Relaxed point defects in TiC2O6 (Pa-3)

Each is one defect in a periodic cell, named by the atoms that it adds and removes. Nearby atoms may have rearranged, and its site needn't be the most stable one. Unless it was free, the lattice is the bulk crystal's, which may come from another functional.

O in place of one Ti atom (C16O49Ti7, charge -1, atomic moments summing to 0.9 μB), loosely relaxed in r2SCAN:
72
Lattice="7.5233 7.5233 0 7.5233 0 -7.5233 0 7.5233 -7.5233" pbc="T T T"
O 11.977 12.773 -13.925
C 12.585 13.885 -13.638
O 10.207 10.862 -13.475
C 9.8 9.908 -12.71
O 10.592 8.926 -12.483
O 12.372 14.352 -12.446
O 8.634 9.946 -12.217
Ti 7.543 3.977 -11.437
Ti 11.175 7.513 -11.301
Ti 3.785 7.557 -11.129
Ti 7.597 11.302 -11.128
O 6.126 5.059 -10.69
O 12.584 8.904 -10.712
O 5.116 8.832 -10.489
O 9.489 11.224 -10.329
O 14.488 9.982 -10.232
C 13.664 9.063 -10.114
O 8.761 4.463 -9.945
O 4.403 6.191 -9.864
O 9.998 8.146 -9.866
O 6.989 9.889 -9.928
C 5.2 5.19 -9.81
C 6.145 8.954 -9.731
O 7.973 12.439 -9.418
C 9.161 11.968 -9.326
O 13.921 8.115 -9.131
O 5.09 4.319 -8.882
C 8.9 5.223 -8.928
O 6.314 8.129 -8.77
C 9.948 8.851 -8.804
O 8.075 6.176 -8.714
O 10.893 9.653 -8.509
O 9.931 12.17 -8.328
O 9.868 5.04 -8.104
O 8.938 8.744 -8.014
Ti 3.874 3.707 -7.481
Ti 11.277 3.888 -7.46
Ti 7.551 7.531 -7.406
O 5.156 10.093 -6.985
O 5.292 2.545 -6.885
O 13.325 6.933 -6.929
O 6.211 6.269 -6.815
O 1.549 6.733 -6.484
O 4.329 5.21 -6.328
O 6.886 8.918 -6.229
C 6.11 9.942 -6.157
C 5.164 6.151 -6.082
O 10.187 10.731 -6.057
O 8.787 6.933 -6.04
C 6.045 2.293 -5.87
O 6.602 1.161 -5.735
C 1.52 6.173 -5.418
O 6.312 10.811 -5.238
O 0.606 5.264 -5.076
O 4.969 6.976 -5.127
C 9.945 9.949 -5.075
O 6.238 3.191 -4.982
C 8.911 6.172 -5.007
O 8.114 5.193 -4.84
O 10.732 8.966 -4.828
O 2.383 6.365 -4.424
O 8.921 10.146 -4.34
O 9.831 6.402 -4.155
O 5.933 4.938 -3.301
O 4.3 6.205 -2.509
C 5.046 5.151 -2.432
O 2.498 0.617 -2.213
O 4.843 4.315 -1.469
O 7.754 7.795 -1.485
C 2.175 1.468 -1.354
O 2.914 2.394 -0.942
O 0.959 1.408 -0.786

O in place of one Ti atom (C16O49Ti7, charge -3, atomic moments summing to 0.9 μB), loosely relaxed in r2SCAN:
72
Lattice="7.5233 7.5233 0 7.5233 0 -7.5233 0 7.5233 -7.5233" pbc="T T T"
O 13.662 13.41 -14.418
O 11.721 12.483 -13.786
C 12.665 13.415 -13.729
O 9.882 10.633 -13.556
O 12.373 14.348 -12.839
C 9.708 9.83 -12.588
O 10.58 8.906 -12.366
O 8.7 9.948 -11.818
Ti 11.218 7.498 -11.236
O 5.302 8.641 -10.858
O 6.145 4.977 -10.779
O 12.632 8.841 -10.685
O 4.302 6.061 -10.215
O 14.488 9.938 -10.099
O 8.744 4.362 -9.96
C 5.142 5.143 -9.985
C 13.628 9.053 -9.954
O 8.772 11.866 -9.998
C 6.137 8.9 -9.937
O 6.835 9.966 -9.941
O 10.031 8.096 -9.821
O 8.514 13.937 -9.193
C 9.031 12.847 -9.136
O 5.019 4.372 -8.968
C 8.837 5.142 -8.958
O 6.29 8.073 -8.962
O 13.744 8.167 -8.909
C 9.867 8.932 -8.863
O 8.025 6.13 -8.828
C 3.095 8.512 -8.769
O 10.701 9.876 -8.694
O 9.909 12.467 -8.227
O 7.313 0.863 -8.136
O 9.738 4.963 -8.07
O 8.861 8.786 -8.084
O 3.493 7.706 -7.954
Ti 7.465 7.504 -7.552
Ti 11.084 3.678 -7.485
Ti 3.733 3.87 -7.548
O 5.123 2.818 -6.852
O 6.096 6.337 -6.892
O 5.04 9.972 -6.934
O 4.229 5.314 -6.297
O 6.883 8.903 -6.345
O 8.703 6.897 -6.208
C 6.047 9.866 -6.175
C 5.101 6.203 -6.083
O 1.284 6.968 -6.137
O 10.013 10.791 -6.148
O 6.657 1.48 -5.948
C 5.992 2.501 -5.916
C 8.853 6.119 -5.189
C 1.46 6.201 -5.233
O 10.677 8.922 -5.163
C 9.856 9.902 -5.246
O 6.258 10.696 -5.217
O 5.033 6.967 -5.053
O 0.709 5.124 -4.996
O 8.04 5.149 -5.026
O 6.077 3.394 -4.943
O 9.8 6.34 -4.375
O 8.865 9.994 -4.435
O 2.433 6.305 -4.321
Ti 11.315 7.512 -3.943
Ti 7.546 11.354 -3.912
Ti 7.445 3.821 -3.678
O 6.184 5.079 -2.894
O 2.838 0.73 -2.516
O 4.341 6.198 -2.404
C 5.097 5.177 -2.228
O 4.752 4.263 -1.408
O 2.882 2.269 -0.971

O in place of one C atom (C15O49Ti8, charge +2), loosely relaxed in r2SCAN:
72
Lattice="7.5233 7.5233 0 7.5233 0 -7.5233 0 7.5233 -7.5233" pbc="T T T"
O 13.654 13.782 -14.46
O 11.898 12.58 -13.841
O 9.726 10.749 -13.701
C 12.684 13.577 -13.648
O 10.745 8.881 -12.814
O 9.802 9.822 -12.747
O 12.503 14.366 -12.665
O 8.882 9.762 -11.794
Ti 3.797 7.52 -11.287
Ti 7.529 3.752 -11.25
Ti 11.247 7.417 -11.17
O 12.587 8.718 -10.668
O 5.191 8.767 -10.714
O 6.194 5.006 -10.627
O 6.988 9.931 -10.148
O 14.377 9.894 -10.075
O 4.418 6.187 -10.033
O 8.737 11.884 -9.971
O 10.032 8.191 -9.935
C 6.189 8.934 -9.942
C 13.585 8.914 -9.886
O 8.775 4.324 -9.846
C 5.21 5.202 -9.835
O 6.406 8.15 -8.959
C 8.936 12.677 -8.981
O 13.786 8.108 -8.911
C 9.899 8.972 -8.905
O 5.022 4.418 -8.841
C 8.933 5.098 -8.848
O 10.705 9.942 -8.766
O 8.126 13.651 -8.793
O 8.163 6.096 -8.655
O 9.919 12.499 -8.19
O 8.967 8.743 -8.074
O 9.908 4.878 -8.021
Ti 3.88 11.246 -7.633
Ti 3.769 3.8 -7.516
Ti 7.536 7.54 -7.522
O 5.148 2.536 -6.93
O 6.092 6.406 -6.901
O 5.11 10.026 -6.87
O 6.927 1.355 -6.297
O 4.339 5.198 -6.265
O 6.979 8.971 -6.318
C 6.135 2.347 -6.156
O 1.209 6.896 -6.184
C 5.104 6.205 -6.12
O 8.735 6.979 -6.1
C 6.141 9.895 -6.088
O 10.103 10.687 -6.137
O 6.366 3.181 -5.195
C 1.364 6.128 -5.177
C 8.958 6.155 -5.16
C 9.902 9.891 -5.153
O 4.889 7.033 -5.146
O 6.276 10.695 -5.111
O 0.602 5.136 -4.974
O 8.161 5.143 -5.004
O 10.689 8.9 -4.963
O 9.941 6.282 -4.368
O 8.917 10.088 -4.361
O 2.322 6.381 -4.347
Ti 7.404 3.899 -3.787
O 6.09 5.125 -3.211
O 2.544 0.589 -2.379
O 4.278 6.103 -2.417
C 5.154 5.178 -2.345
C 2.358 1.364 -1.393
O 5.096 4.302 -1.418
O 3.191 2.322 -1.158
O 1.357 1.215 -0.612
Ti 7.491 7.483 -0.04

O in place of one C atom (C15O49Ti8, charge -2), loosely relaxed in r2SCAN:
72
Lattice="7.5233 7.5233 0 7.5233 0 -7.5233 0 7.5233 -7.5233" pbc="T T T"
O 13.723 13.814 -14.428
O 11.876 12.712 -13.834
C 12.705 13.634 -13.658
O 12.56 14.457 -12.663
O 10.622 8.896 -12.209
O 8.797 10.07 -11.785
O 10.178 10.078 -11.609
Ti 7.514 11.279 -11.268
O 6.09 4.952 -10.759
O 5.091 8.722 -10.703
O 12.761 8.742 -10.692
O 4.332 6.109 -10.07
O 8.649 4.437 -9.951
O 14.533 9.889 -10.041
O 6.796 9.952 -10.01
C 5.144 5.133 -9.928
C 13.718 8.909 -9.874
C 6.025 8.959 -9.856
O 8.825 11.86 -9.894
O 10.092 8.016 -9.786
C 8.911 5.316 -9.032
O 5.004 4.33 -8.934
O 8.042 6.254 -8.851
O 13.879 8.124 -8.873
O 6.176 8.169 -8.856
C 9.871 8.882 -8.899
C 8.971 12.66 -8.916
O 10.703 9.849 -8.702
O 8.147 13.614 -8.709
O 9.967 5.245 -8.369
O 8.818 8.829 -8.159
O 9.969 12.505 -8.114
Ti 11.322 11.243 -7.551
Ti 11.065 3.747 -7.496
Ti 0.063 7.518 -7.496
Ti 7.475 7.566 -7.545
O 6.133 6.258 -6.963
O 5.182 2.503 -6.946
O 4.991 9.99 -6.822
O 9.748 3.37 -6.587
O 6.958 1.364 -6.269
O 4.392 5.079 -6.278
O 6.845 8.879 -6.299
C 5.164 6.09 -6.152
O 8.729 6.914 -6.22
O 10.065 10.691 -6.161
C 6.143 2.335 -6.108
O 1.307 6.91 -6.118
C 6.017 9.86 -6.109
C 1.46 6.082 -5.156
C 8.906 6.108 -5.231
O 4.955 6.936 -5.211
C 9.891 9.863 -5.203
O 6.296 10.687 -5.16
O 6.261 3.132 -5.122
O 10.685 8.872 -5.067
O 0.622 5.118 -5.022
O 8.075 5.186 -4.998
O 9.933 6.27 -4.477
O 8.92 10.029 -4.386
O 2.433 6.199 -4.339
Ti 11.279 7.484 -3.822
Ti 7.534 11.269 -3.793
Ti 3.826 7.466 -3.738
O 6.24 5.083 -3.157
O 2.479 0.531 -2.484
O 4.469 6.197 -2.468
C 5.253 5.17 -2.317
C 2.363 1.372 -1.508
O 3.137 2.365 -1.424
O 5.058 4.326 -1.425
O 1.435 1.14 -0.644

O in place of one C atom (C15O49Ti8, charge +1, atomic moments summing to 0.9 μB), loosely relaxed in r2SCAN:
72
Lattice="7.5233 7.5233 0 7.5233 0 -7.5233 0 7.5233 -7.5233" pbc="T T T"
O 13.659 13.772 -14.466
O 11.902 12.592 -13.816
O 9.785 10.756 -13.719
C 12.694 13.586 -13.65
O 10.742 8.845 -12.771
O 12.515 14.393 -12.672
O 9.973 9.984 -12.587
O 8.846 9.806 -11.81
Ti 3.799 7.524 -11.303
Ti 7.522 3.741 -11.246
Ti 11.25 7.471 -11.211
O 12.599 8.741 -10.663
O 5.184 8.769 -10.712
O 6.179 5.001 -10.644
O 6.989 9.915 -10.127
O 14.395 9.894 -10.056
O 4.404 6.183 -10.043
O 8.761 11.888 -9.967
O 8.763 4.328 -9.854
O 10.036 8.188 -9.936
C 6.178 8.935 -9.93
C 13.594 8.913 -9.874
C 5.196 5.196 -9.849
C 8.931 12.683 -8.976
O 5.012 4.41 -8.856
C 8.931 5.116 -8.865
O 6.371 8.146 -8.944
O 13.784 8.099 -8.907
C 9.886 8.974 -8.916
O 10.689 9.946 -8.766
O 8.111 13.646 -8.791
O 8.158 6.12 -8.694
O 9.913 12.512 -8.172
O 8.943 8.754 -8.092
O 9.896 4.907 -8.038
Ti 3.837 11.25 -7.574
Ti 3.76 3.805 -7.517
Ti 7.534 7.535 -7.523
O 5.137 2.55 -6.932
O 6.116 6.374 -6.905
O 5.103 10.028 -6.864
O 6.894 1.347 -6.311
O 4.349 5.187 -6.271
O 6.964 8.954 -6.314
C 6.124 2.352 -6.155
O 1.204 6.88 -6.177
C 5.124 6.189 -6.119
O 8.741 6.958 -6.116
C 6.127 9.882 -6.084
O 10.081 10.699 -6.136
O 6.36 3.175 -5.191
C 1.366 6.113 -5.17
C 8.958 6.137 -5.169
O 4.916 7.018 -5.155
C 9.894 9.894 -5.159
O 6.27 10.676 -5.101
O 0.59 5.125 -4.97
O 8.163 5.13 -5.003
O 10.692 8.908 -4.98
O 2.33 6.348 -4.351
O 9.944 6.282 -4.379
O 8.912 10.073 -4.359
Ti 7.461 3.851 -3.79
O 6.115 5.041 -3.189
O 4.315 6.117 -2.49
O 2.547 0.588 -2.392
C 5.152 5.162 -2.358
C 2.354 1.365 -1.404
O 5.027 4.325 -1.402
O 3.174 2.328 -1.169
O 1.349 1.2 -0.632
Ti 7.501 7.493 -0.025

O in place of one C atom (C15O49Ti8, charge -1, atomic moments summing to 0.9 μB), loosely relaxed in r2SCAN:
72
Lattice="7.5233 7.5233 0 7.5233 0 -7.5233 0 7.5233 -7.5233" pbc="T T T"
O 13.744 13.784 -14.419
O 11.873 12.723 -13.833
C 12.719 13.632 -13.654
O 12.579 14.465 -12.666
O 10.678 8.906 -12.36
O 8.746 9.762 -11.775
O 10.067 9.958 -11.765
Ti 11.29 7.448 -11.171
O 6.077 4.947 -10.746
O 5.144 8.792 -10.712
O 12.66 8.734 -10.62
O 4.378 6.18 -10.04
O 14.481 9.852 -10.048
O 6.891 9.982 -10.05
O 8.856 11.855 -9.991
O 8.609 4.401 -9.901
C 5.157 5.177 -9.901
C 13.672 8.876 -9.853
C 6.098 8.999 -9.884
O 10.054 8.072 -9.812
C 8.894 5.289 -9.002
C 8.971 12.647 -8.985
O 5.007 4.391 -8.89
O 13.875 8.055 -8.896
O 6.258 8.206 -8.89
C 9.873 8.921 -8.864
O 8.032 6.224 -8.789
O 8.127 13.576 -8.787
O 10.707 9.88 -8.715
O 9.984 5.237 -8.382
O 9.953 12.485 -8.173
O 8.868 8.816 -8.089
Ti 3.795 3.772 -7.532
Ti 11.038 3.755 -7.465
Ti 0.08 7.476 -7.511
Ti 7.459 7.565 -7.517
O 5.192 2.538 -6.951
O 6.1 6.309 -6.908
O 4.973 10.006 -6.82
O 9.741 3.368 -6.53
O 6.947 1.334 -6.328
O 6.835 8.902 -6.316
C 6.175 2.333 -6.159
O 4.341 5.14 -6.247
O 1.319 6.848 -6.152
O 8.722 6.936 -6.166
O 10.075 10.715 -6.15
C 5.112 6.152 -6.111
C 5.996 9.871 -6.104
O 6.375 3.136 -5.18
C 8.97 6.122 -5.216
O 4.897 7 -5.175
C 9.892 9.887 -5.192
C 1.424 6.071 -5.14
O 10.699 8.905 -5.05
O 6.26 10.673 -5.133
O 0.597 5.108 -4.993
O 8.184 5.125 -5.015
O 9.978 6.289 -4.457
O 8.91 10.042 -4.388
O 2.358 6.251 -4.282
Ti 3.809 0.013 -3.817
Ti 7.511 3.832 -3.787
Ti 7.502 11.247 -3.769
O 6.23 5.028 -3.187
O 2.519 0.562 -2.489
O 4.457 6.124 -2.539
C 5.251 5.118 -2.322
C 2.374 1.38 -1.502
O 3.124 2.389 -1.39
O 5.098 4.32 -1.401
O 1.44 1.11 -0.651

O in place of one C atom (C15O49Ti8, charge +3, atomic moments summing to 0.9 μB), loosely relaxed in r2SCAN:
72
Lattice="7.5233 7.5233 0 7.5233 0 -7.5233 0 7.5233 -7.5233" pbc="T T T"
O 13.614 13.7 -14.526
O 11.861 12.52 -13.868
C 12.666 13.534 -13.697
O 10.472 8.782 -12.825
O 9.473 9.584 -12.778
O 12.481 14.327 -12.721
O 9.139 9.987 -11.602
Ti 3.83 7.498 -11.308
Ti 11.267 7.43 -11.143
O 5.253 8.711 -10.735
O 12.576 8.743 -10.682
O 6.229 4.983 -10.597
O 4.412 6.136 -10.07
O 14.388 9.873 -10.082
O 6.982 9.954 -10.106
O 8.788 11.876 -9.976
O 10.067 8.12 -9.851
C 13.579 8.905 -9.893
C 6.182 8.964 -9.904
O 8.757 4.292 -9.758
C 5.215 5.172 -9.83
C 8.962 12.661 -8.977
C 8.701 5.208 -8.942
O 13.762 8.083 -8.933
C 9.906 8.949 -8.864
O 5.031 4.404 -8.826
O 8.049 6.237 -8.844
O 6.317 8.271 -8.831
O 8.134 13.626 -8.802
O 10.718 9.904 -8.706
O 9.929 12.484 -8.166
O 8.913 8.766 -8.082
O 9.731 5.047 -7.892
Ti 4.044 11.132 -7.597
Ti 3.785 3.793 -7.485
Ti 7.492 7.631 -7.451
O 9.565 3.848 -7.254
O 5.164 2.548 -6.863
O 6.114 6.422 -6.864
O 5.066 9.859 -6.753
O 6.888 1.253 -6.311
O 4.375 5.181 -6.236
O 1.152 6.811 -6.22
O 8.754 6.921 -6.164
O 6.994 8.953 -6.151
C 6.171 2.292 -6.143
C 5.124 6.196 -6.081
O 10.096 10.695 -6.098
C 6.12 9.846 -5.974
O 6.512 3.103 -5.188
C 1.354 6.111 -5.186
C 8.972 6.125 -5.184
O 8.218 5.08 -5.057
O 4.902 7.016 -5.105
C 9.914 9.901 -5.116
O 6.209 10.728 -5.079
O 0.644 5.097 -4.905
O 10.709 8.919 -4.919
O 9.922 6.316 -4.371
O 2.309 6.447 -4.38
O 8.919 10.085 -4.318
Ti 7.47 3.868 -3.784
Ti 7.503 11.242 -3.738
O 6.122 5.095 -3.221
O 2.594 0.55 -2.353
C 5.182 5.143 -2.371
O 4.282 6.042 -2.423
C 2.343 1.32 -1.388
O 5.124 4.259 -1.433
O 3.176 2.306 -1.149
O 1.335 1.194 -0.631
Ti 7.474 7.438 -0.079

O in place of one C atom (C15O49Ti8, charge -3, atomic moments summing to 0.9 μB), loosely relaxed in r2SCAN:
72
Lattice="7.5233 7.5233 0 7.5233 0 -7.5233 0 7.5233 -7.5233" pbc="T T T"
Ti 7.574 7.545 -15.007
O 13.677 13.845 -14.447
O 11.893 12.69 -13.759
C 12.702 13.645 -13.635
O 10.861 8.563 -12.654
O 12.57 14.478 -12.647
O 9.408 10.671 -11.796
O 8.581 9.669 -11.58
Ti 7.56 11.323 -11.243
O 6.094 4.971 -10.748
O 5.094 8.724 -10.705
O 12.749 8.777 -10.68
O 4.313 6.098 -10.068
O 8.675 4.405 -9.959
O 14.52 9.913 -10.007
O 6.749 9.983 -9.955
C 5.136 5.127 -9.923
O 10.103 8.121 -9.892
C 13.69 8.926 -9.866
C 6.024 8.965 -9.845
O 8.778 11.808 -9.731
C 8.963 5.304 -9.069
C 9.893 8.923 -8.952
O 4.989 4.313 -8.946
O 8.124 6.275 -8.922
O 6.19 8.129 -8.88
O 13.871 8.137 -8.865
C 8.952 12.672 -8.822
O 10.71 9.894 -8.706
O 8.159 13.666 -8.694
O 10.01 5.224 -8.393
O 8.851 8.821 -8.192
O 9.954 12.556 -8.02
Ti 7.52 7.546 -7.592
Ti 3.798 3.744 -7.51
Ti 11.1 3.753 -7.47
O 6.255 6.199 -7.019
O 5.161 2.495 -6.91
O 5.044 10.002 -6.858
O 9.735 3.424 -6.589
O 4.467 5.092 -6.354
O 6.976 1.414 -6.259
O 8.812 6.92 -6.263
O 6.875 8.854 -6.333
C 6.161 2.385 -6.105
C 5.327 6.038 -6.135
O 1.206 6.894 -6.095
C 6.042 9.825 -6.121
O 10.062 10.703 -6.125
O 6.317 3.236 -5.172
C 1.411 6.04 -5.155
C 8.905 6.156 -5.232
C 9.882 9.858 -5.181
O 5.247 6.747 -5.113
O 10.682 8.869 -5.057
O 6.295 10.607 -5.125
O 0.562 5.069 -5.046
O 8.005 5.319 -4.957
O 9.935 6.284 -4.462
O 2.39 6.121 -4.363
O 8.906 9.999 -4.37
Ti 3.785 7.552 -3.911
Ti 11.278 7.49 -3.802
Ti 7.51 11.248 -3.779
O 6.295 4.999 -3.062
O 2.492 0.545 -2.455
O 4.452 6.086 -2.548
C 5.234 5.138 -2.28
C 2.375 1.386 -1.476
O 3.169 2.362 -1.387
O 5.085 4.334 -1.322
O 1.433 1.177 -0.627

Ti in place of one O atom (C16O47Ti9, charge +2), loosely relaxed in r2SCAN:
72
Lattice="7.5233 7.5233 0 7.5233 0 -7.5233 0 7.5233 -7.5233" pbc="T T T"
O 13.523 13.894 -14.4
O 11.709 12.72 -13.869
C 12.519 13.674 -13.604
C 9.919 9.761 -12.973
O 10.779 8.891 -12.677
O 12.369 14.417 -12.591
O 9.016 10.171 -12.051
Ti 7.477 3.858 -11.258
Ti 7.647 11.262 -11.268
Ti 3.674 7.519 -11.157
O 12.745 8.767 -10.772
O 5.066 8.741 -10.602
O 6.177 5.069 -10.514
O 6.97 9.795 -10.284
O 4.311 6.136 -9.969
O 10.114 8.202 -10.016
O 14.395 10.019 -9.97
O 8.839 4.326 -9.869
C 6.137 8.878 -9.922
C 13.648 8.988 -9.911
O 8.813 11.851 -9.873
C 5.138 5.176 -9.762
C 9.943 8.937 -8.989
O 6.376 8.143 -8.913
O 13.825 8.153 -8.935
C 8.913 12.657 -8.885
O 4.935 4.343 -8.82
C 8.844 4.992 -8.801
O 8.069 13.623 -8.769
O 8.308 6.111 -8.657
O 10.72 9.916 -8.74
O 8.957 8.695 -8.191
O 9.833 12.511 -8.021
O 9.482 4.415 -7.739
Ti 3.921 11.276 -7.631
Ti 7.592 7.571 -7.504
Ti 3.683 3.754 -7.43
O 6.235 6.246 -6.98
O 5.151 10.09 -6.871
O 4.961 2.336 -6.732
Ti 8.516 3.03 -6.553
O 7.014 1.493 -6.398
O 4.445 5.097 -6.31
O 6.955 8.946 -6.287
C 6.086 2.408 -6.215
C 5.25 6.097 -6.175
O 1.122 6.95 -6.203
O 8.804 6.971 -6.105
C 6.149 9.907 -6.07
O 9.997 10.642 -6.091
O 6.555 3.44 -5.579
O 8.365 4.979 -5.209
C 8.987 6.116 -5.184
C 1.372 6.174 -5.201
O 5.064 6.93 -5.23
C 9.809 9.889 -5.063
O 6.291 10.711 -5.095
O 0.549 5.221 -4.942
O 10.603 8.919 -4.824
O 2.404 6.34 -4.487
O 8.827 10.112 -4.286
O 9.776 6.355 -4.212
Ti 3.812 7.573 -3.888
O 6.206 4.939 -3.228
O 4.393 6.128 -2.681
C 5.219 5.202 -2.468
O 2.383 0.564 -2.205
O 5.044 4.467 -1.396
C 2.325 1.457 -1.318
O 3.263 2.316 -1.171
O 1.305 1.516 -0.5
Ti 7.384 7.406 -0.054

Ti in place of one O atom (C16O47Ti9, charge +4), loosely relaxed in r2SCAN:
72
Lattice="7.5233 7.5233 0 7.5233 0 -7.5233 0 7.5233 -7.5233" pbc="T T T"
O 13.493 13.973 -14.433
C 12.48 13.71 -13.67
C 9.897 9.744 -12.845
O 10.92 9.119 -12.613
O 12.295 14.362 -12.615
O 8.794 9.773 -12.151
Ti 7.492 3.901 -11.24
Ti 7.61 11.228 -11.217
Ti 11.167 15.019 -11.142
O 12.726 8.787 -10.767
O 5.062 8.689 -10.594
O 6.185 5.063 -10.474
O 6.888 9.847 -10.275
O 4.302 6.119 -9.98
O 14.382 10.054 -9.984
O 8.878 4.325 -9.855
O 10.148 8.163 -9.937
C 6.119 8.844 -9.915
C 13.662 9.014 -9.939
O 8.755 11.806 -9.891
C 5.131 5.168 -9.735
O 13.89 8.143 -9.008
O 6.44 8.128 -8.931
C 9.963 8.9 -8.903
C 8.883 12.647 -8.903
O 4.92 4.354 -8.781
C 8.816 4.956 -8.769
O 8.033 13.6 -8.829
O 10.678 9.932 -8.71
O 8.247 6.053 -8.605
O 9.027 8.59 -8.073
O 9.803 12.509 -8.059
Ti 4.088 11.32 -7.762
O 9.429 4.357 -7.691
Ti 7.583 7.525 -7.461
Ti 3.638 3.771 -7.402
O 6.162 6.278 -6.947
O 5.24 10.185 -6.949
O 4.909 2.361 -6.674
O 7.016 1.608 -6.581
Ti 8.471 3.076 -6.536
O 11.669 5.247 -6.523
C 6.066 2.457 -6.269
O 4.379 5.123 -6.267
O 6.948 8.949 -6.277
O 1.081 6.982 -6.235
C 5.175 6.128 -6.149
C 6.205 9.952 -6.079
O 9.985 10.621 -6.073
O 8.712 6.812 -6.04
O 6.594 3.469 -5.621
O 8.576 4.733 -5.194
C 1.353 6.26 -5.204
O 4.984 6.976 -5.21
C 9.028 5.986 -5.147
O 6.311 10.761 -5.117
C 9.78 9.872 -5.044
O 0.611 5.272 -4.904
O 10.546 8.874 -4.804
O 2.374 6.558 -4.5
O 8.81 10.123 -4.266
O 9.746 6.28 -4.151
Ti 3.827 7.562 -3.797
O 6.259 5.014 -3.401
C 5.315 5.203 -2.551
O 4.463 6.122 -2.642
O 2.411 0.587 -2.145
O 5.247 4.386 -1.539
C 2.378 1.506 -1.288
O 3.309 2.387 -1.207
O 1.385 1.571 -0.428
Ti 7.384 7.41 -0.11

Ti in place of one O atom (C16O47Ti9, charge +3, atomic moments summing to 0.9 μB), loosely relaxed in r2SCAN:
72
Lattice="7.5233 7.5233 0 7.5233 0 -7.5233 0 7.5233 -7.5233" pbc="T T T"
O 13.527 13.916 -14.417
C 12.509 13.681 -13.651
C 9.877 9.755 -12.885
O 10.856 9.038 -12.642
O 12.329 14.365 -12.61
O 8.873 9.932 -12.045
Ti 7.5 3.882 -11.254
Ti 7.625 11.24 -11.223
Ti 11.174 15.019 -11.149
O 12.721 8.79 -10.759
O 5.065 8.695 -10.611
O 6.194 5.057 -10.5
O 6.884 9.856 -10.245
O 4.311 6.11 -9.988
O 10.128 8.171 -9.956
O 14.399 10.036 -9.99
O 8.87 4.337 -9.865
C 6.111 8.861 -9.913
C 13.652 9.013 -9.921
O 8.77 11.836 -9.888
C 5.147 5.165 -9.753
O 13.844 8.169 -8.958
O 6.408 8.128 -8.926
C 9.95 8.919 -8.933
C 8.905 12.666 -8.904
O 4.949 4.351 -8.793
C 8.85 4.967 -8.773
O 8.071 13.633 -8.811
O 10.689 9.935 -8.73
O 8.262 6.054 -8.59
O 8.994 8.64 -8.115
O 9.835 12.514 -8.062
Ti 4.016 11.303 -7.754
O 9.502 4.389 -7.717
Ti 7.58 7.543 -7.475
Ti 3.666 3.764 -7.419
O 6.187 6.267 -6.943
O 5.209 10.167 -6.94
O 4.954 2.354 -6.732
Ti 8.473 3.091 -6.53
O 11.693 5.22 -6.479
O 7.015 1.505 -6.42
O 4.403 5.113 -6.274
O 6.931 8.946 -6.281
C 6.086 2.407 -6.231
O 1.128 6.958 -6.237
C 5.196 6.118 -6.146
O 8.735 6.879 -6.057
C 6.175 9.945 -6.086
O 10.005 10.628 -6.079
O 6.583 3.433 -5.588
O 8.466 4.835 -5.192
C 8.992 6.036 -5.153
C 1.372 6.224 -5.21
O 5.002 6.965 -5.209
C 9.804 9.87 -5.057
O 6.299 10.752 -5.118
O 0.604 5.241 -4.935
O 10.586 8.885 -4.828
O 2.382 6.489 -4.48
O 8.826 10.103 -4.278
O 9.751 6.311 -4.176
Ti 3.816 7.582 -3.824
O 6.24 5.031 -3.362
O 4.436 6.149 -2.642
C 5.279 5.219 -2.545
O 2.399 0.57 -2.184
O 5.151 4.393 -1.537
C 2.329 1.471 -1.303
O 3.279 2.327 -1.168
O 1.31 1.546 -0.491
Ti 7.392 7.419 -0.086

C in place of one O atom (C17O47Ti8, charge +2), loosely relaxed in r2SCAN:
72
Lattice="7.5233 7.5233 0 7.5233 0 -7.5233 0 7.5233 -7.5233" pbc="T T T"
Ti 14.861 14.846 -14.977
C 9.939 9.899 -14.355
O 13.563 13.674 -14.378
O 11.755 12.628 -13.666
C 12.586 13.585 -13.529
C 9.74 9.593 -12.899
O 10.705 8.84 -12.61
O 12.484 14.452 -12.618
O 8.925 10.103 -12.115
Ti 7.48 3.784 -11.233
O 5.121 8.762 -10.661
O 6.128 5.035 -10.64
O 12.657 8.702 -10.624
O 6.992 9.852 -10.194
O 4.338 6.192 -10.027
O 14.407 9.927 -9.996
O 10.046 8.161 -9.948
C 6.152 8.924 -9.916
C 13.65 8.913 -9.855
O 8.691 11.878 -9.936
O 8.724 4.339 -9.819
C 5.145 5.209 -9.838
O 4.969 4.413 -8.86
C 8.896 5.147 -8.852
O 13.916 8.081 -8.907
O 6.32 8.176 -8.897
C 9.879 8.952 -8.942
C 8.898 12.657 -8.946
O 10.676 9.926 -8.762
O 8.155 6.161 -8.691
O 8.093 13.648 -8.741
O 9.88 12.484 -8.154
O 8.908 8.746 -8.134
O 9.868 4.921 -8.007
O 1.929 9.075 -7.687
Ti 3.748 3.774 -7.508
Ti 7.521 7.569 -7.5
O 5.118 2.459 -6.968
O 6.152 6.327 -6.898
O 5.088 10.113 -6.882
O 6.956 1.349 -6.384
O 4.387 5.126 -6.28
O 6.887 8.955 -6.286
C 6.118 2.327 -6.2
O 1.16 6.894 -6.157
C 5.176 6.12 -6.097
O 8.75 7.006 -6.091
C 6.085 9.913 -6.071
O 10.055 10.675 -6.124
O 6.327 3.143 -5.238
C 1.374 6.115 -5.152
C 8.914 6.188 -5.132
O 4.989 6.91 -5.104
C 9.848 9.919 -5.12
O 6.225 10.699 -5.078
O 8.176 5.145 -5.031
O 0.576 5.149 -4.931
O 10.65 8.949 -4.863
O 2.375 6.327 -4.39
O 9.842 6.388 -4.262
O 8.847 10.106 -4.347
Ti 7.513 3.765 -3.847
Ti 3.751 0.023 -3.736
Ti 3.768 7.471 -3.714
O 6.114 4.971 -3.286
O 4.357 6.093 -2.524
C 5.225 5.162 -2.403
O 2.443 0.658 -2.201
O 3.34 2.646 -1.619
C 2.646 1.643 -1.51
O 5.19 4.426 -1.347
Ti 3.889 3.882 -0.069
